Relaxed structures from a DFT study of Ti substituting for Sc at the Σ5 (310)[001] symmetric tilt grain boundary in L12 Al3Sc

They can include metastable forms and reference structures, such as a clean host or a free molecule. Learned potentials proposed many of the starting structures, and made any amorphous part.

A bicrystal and its third vector (Al132Sc43Ti), relaxed in r2SCAN:
176
Lattice="8.1732 0 0 4.0866 12.923 -0.0052 0.0001 -0.0117 29.1031" pbc="T T T"
Al 3.064 8.678 0.647
Al 7.151 8.679 0.647
Al 3.064 2.186 0.864
Al 7.151 2.185 0.864
Al 1.021 0.281 1.244
Al 5.107 0.281 1.244
Al 5.108 6.667 1.208
Al 9.194 6.667 1.208
Al 3.064 4.718 1.86
Al 7.151 4.718 1.86
Sc 7.151 11.263 1.944
Sc 11.237 11.262 1.944
Al 5.108 9.309 2.429
Al 9.194 9.309 2.429
Al 1.021 2.925 2.502
Al 5.108 2.925 2.502
Sc 3.064 7.357 3.214
Sc 7.151 7.357 3.215
Al 3.064 0.919 3.251
Al 7.151 0.919 3.252
Al 5.106 11.907 3.849
Al 9.195 11.907 3.849
Al 5.108 5.433 3.855
Al 9.194 5.433 3.855
Sc 3.064 3.521 4.532
Sc 7.151 3.522 4.534
Al 7.151 9.947 4.49
Al 11.237 9.948 4.487
Al 1.02 1.565 5.148
Al 5.108 1.565 5.148
Al 5.108 8.016 5.146
Al 9.193 8.016 5.146
Al 3.064 6.085 5.809
Al 7.151 6.087 5.81
Sc 7.151 12.544 5.784
Sc 11.237 12.541 5.79
Al 5.108 10.597 6.433
Al 9.193 10.597 6.433
Al 5.105 4.156 6.466
Al 9.196 4.156 6.466
Al 3.064 2.205 7.106
Al 7.151 2.207 7.1
Sc 3.064 8.655 7.095
Sc 7.151 8.661 7.118
Al 1.023 0.265 7.725
Al 5.105 0.265 7.725
Al 5.107 6.728 7.741
Al 9.194 6.728 7.741
Sc 3.064 4.801 8.418
Sc 7.151 4.793 8.413
Al 7.151 11.242 8.363
Al 11.237 11.229 8.384
Al 1.024 2.845 9.051
Al 5.104 2.845 9.051
Al 5.079 9.299 9.055
Al 9.222 9.299 9.055
Sc 7.151 0.895 9.648
Sc 3.064 0.874 9.669
Al 7.151 7.361 9.725
Al 3.064 7.405 9.752
Al 5.106 5.474 10.344
Al 9.196 5.473 10.344
Al 5.085 11.875 10.285
Al 9.216 11.875 10.285
Sc 7.151 9.944 10.895
Ti 11.237 9.982 10.858
Al 3.064 3.429 10.993
Al 7.151 3.438 10.992
Al 1.017 1.507 11.625
Al 5.111 1.507 11.625
Al 5.057 8.092 11.735
Al 9.244 8.092 11.735
Sc 3.064 6.002 12.344
Sc 7.151 6.04 12.328
Al 7.151 12.439 12.308
Al 11.237 12.452 12.256
Al 5.113 4.031 12.663
Al 9.188 4.031 12.663
Al 5.061 10.631 12.734
Al 9.24 10.631 12.734
Sc 3.064 2.199 13.757
Sc 7.151 2.216 13.766
Al 1.005 0.157 13.985
Al 5.123 0.157 13.985
Sc 3.064 8.908 14.101
Sc 7.151 8.939 14.099
Al 5.105 6.79 14.156
Al 9.197 6.79 14.156
Al 5.101 4.226 15.194
Al 9.2 4.226 15.194
Al 5.093 10.715 15.39
Al 9.209 10.715 15.391
Al 3.064 6.237 15.749
Al 7.151 6.236 15.738
Al 7.151 12.605 15.759
Al 11.237 12.621 15.788
Al 5.108 8.189 16.4
Al 9.193 8.189 16.4
Sc 1.024 1.634 16.478
Sc 5.104 1.634 16.478
Al 3.064 3.592 16.974
Al 7.151 3.592 16.964
Al 7.151 9.981 17.033
Al 11.237 9.978 17.044
Sc 5.11 5.547 17.754
Sc 9.192 5.547 17.754
Al 5.11 11.979 17.786
Al 9.192 11.979 17.786
Al 3.064 0.993 18.385
Al 7.151 0.994 18.384
Al 3.064 7.47 18.395
Al 7.151 7.473 18.393
Al 1.019 2.953 19.024
Al 5.109 2.953 19.024
Sc 5.108 9.383 19.072
Sc 9.194 9.383 19.072
Al 3.064 4.886 19.684
Al 7.151 4.888 19.684
Al 7.151 11.336 19.686
Al 11.237 11.337 19.685
Sc 1.021 0.356 20.32
Sc 5.107 0.356 20.32
Al 5.107 6.82 20.349
Al 9.194 6.82 20.349
Al 3.064 2.304 20.965
Al 7.151 2.304 20.967
Al 3.064 8.749 21.005
Al 7.151 8.749 21.005
Sc 5.108 4.246 21.643
Sc 9.194 4.246 21.643
Al 5.107 10.697 21.643
Al 9.194 10.697 21.643
Al 3.064 6.181 22.278
Al 7.151 6.181 22.279
Al 7.151 12.633 22.266
Al 11.237 12.634 22.265
Al 1.022 1.657 22.903
Al 5.107 1.657 22.903
Sc 5.108 8.116 22.955
Sc 9.194 8.116 22.955
Al 3.064 3.611 23.577
Al 7.151 3.61 23.577
Al 7.151 10.057 23.598
Al 11.237 10.057 23.598
Sc 5.107 12.01 24.206
Sc 9.194 12.01 24.206
Al 5.108 5.544 24.276
Al 9.194 5.544 24.276
Al 3.064 1.006 24.832
Al 7.151 1.005 24.832
Al 3.064 7.436 24.894
Al 7.151 7.436 24.894
Sc 1.021 2.947 25.442
Sc 5.107 2.947 25.442
Al 5.107 9.465 25.545
Al 9.194 9.465 25.545
Al 7.151 11.384 26.18
Al 11.238 11.384 26.18
Al 3.064 4.842 26.294
Al 7.151 4.842 26.294
Al 1.021 0.425 26.85
Al 5.107 0.425 26.85
Sc 5.108 6.881 26.898
Sc 9.194 6.881 26.898
Al 3.064 8.868 27.218
Al 7.151 8.867 27.217
Al 3.064 2.237 27.321
Al 7.151 2.237 27.321
Sc 5.108 10.673 28.327
Sc 9.194 10.673 28.327
Al 7.151 12.717 28.559
Al 11.237 12.716 28.558
Sc 5.108 3.968 28.675
Sc 9.194 3.968 28.675
Al 3.064 6.099 28.722
Al 7.151 6.099 28.721

A bicrystal and its third vector (Al66Sc21Ti), relaxed in r2SCAN:
88
Lattice="4.0866 0 0.0001 0 12.923 -0.0111 0.0009 -0.025 29.0822" pbc="T T T"
Al 3.064 8.679 0.656
Al 3.065 2.184 0.873
Al 1.021 6.669 1.216
Al 1.021 0.281 1.253
Al 3.064 4.718 1.869
Sc 3.065 11.262 1.953
Al 1.021 9.31 2.437
Al 1.021 2.926 2.513
Sc 3.064 7.358 3.223
Al 3.065 0.92 3.261
Al 1.021 5.435 3.864
Al 1.021 11.907 3.859
Sc 3.065 3.525 4.543
Al 3.065 9.948 4.5
Al 1.021 1.567 5.158
Al 1.021 8.019 5.154
Al 3.065 6.092 5.818
Sc 3.065 12.541 5.802
Al 1.021 10.597 6.447
Al 1.022 4.159 6.476
Al 3.065 2.21 7.113
Sc 3.065 8.662 7.118
Al 1.021 0.263 7.732
Al 1.021 6.738 7.753
Sc 3.065 4.81 8.425
Al 3.065 11.228 8.393
Al 1.021 2.848 9.052
Al 1.021 9.308 9.081
Sc 3.065 0.881 9.66
Al 3.065 7.411 9.753
Al 1.022 5.483 10.345
Al 1.022 11.857 10.29
Ti 3.065 9.973 10.865
Al 3.065 3.433 10.99
Al 1.021 1.498 11.621
Al 1.021 8.12 11.724
Sc 3.065 6.021 12.325
Al 3.065 12.417 12.268
Al 1.022 4.029 12.659
Al 1.022 10.607 12.703
Sc 3.065 2.191 13.749
Al 1.022 0.136 13.964
Al 1.022 6.782 14.139
Sc 3.065 8.917 14.073
Al 1.022 4.209 15.187
Al 1.022 10.695 15.367
Al 3.066 6.217 15.724
Al 3.065 12.588 15.751
Al 1.022 8.171 16.386
Sc 1.023 1.61 16.464
Al 3.066 3.57 16.958
Al 3.066 9.958 17.022
Sc 1.023 5.527 17.741
Al 1.023 11.954 17.772
Al 3.066 0.972 18.372
Al 3.066 7.449 18.378
Al 1.023 2.93 19.013
Sc 1.023 9.359 19.058
Al 3.066 4.864 19.67
Al 3.066 11.313 19.673
Sc 1.023 0.332 20.308
Al 1.023 6.797 20.334
Al 3.066 2.281 20.954
Al 3.066 8.726 20.992
Sc 1.023 4.224 21.631
Al 1.023 10.673 21.631
Al 3.067 6.158 22.267
Al 3.066 12.61 22.253
Al 1.023 1.633 22.892
Sc 1.023 8.092 22.941
Al 3.066 3.589 23.568
Al 3.066 10.031 23.584
Sc 1.023 11.984 24.193
Al 1.023 5.522 24.266
Al 3.066 0.979 24.823
Al 3.067 7.412 24.883
Sc 1.023 2.923 25.434
Al 1.023 9.44 25.532
Al 3.066 11.359 26.167
Al 3.066 4.819 26.283
Al 1.023 0.399 26.839
Sc 1.023 6.857 26.89
Al 3.067 8.844 27.205
Al 3.066 2.212 27.311
Sc 1.023 10.648 28.319
Al 3.067 12.69 28.547
Sc 1.023 3.943 28.665
Al 3.066 6.072 28.71
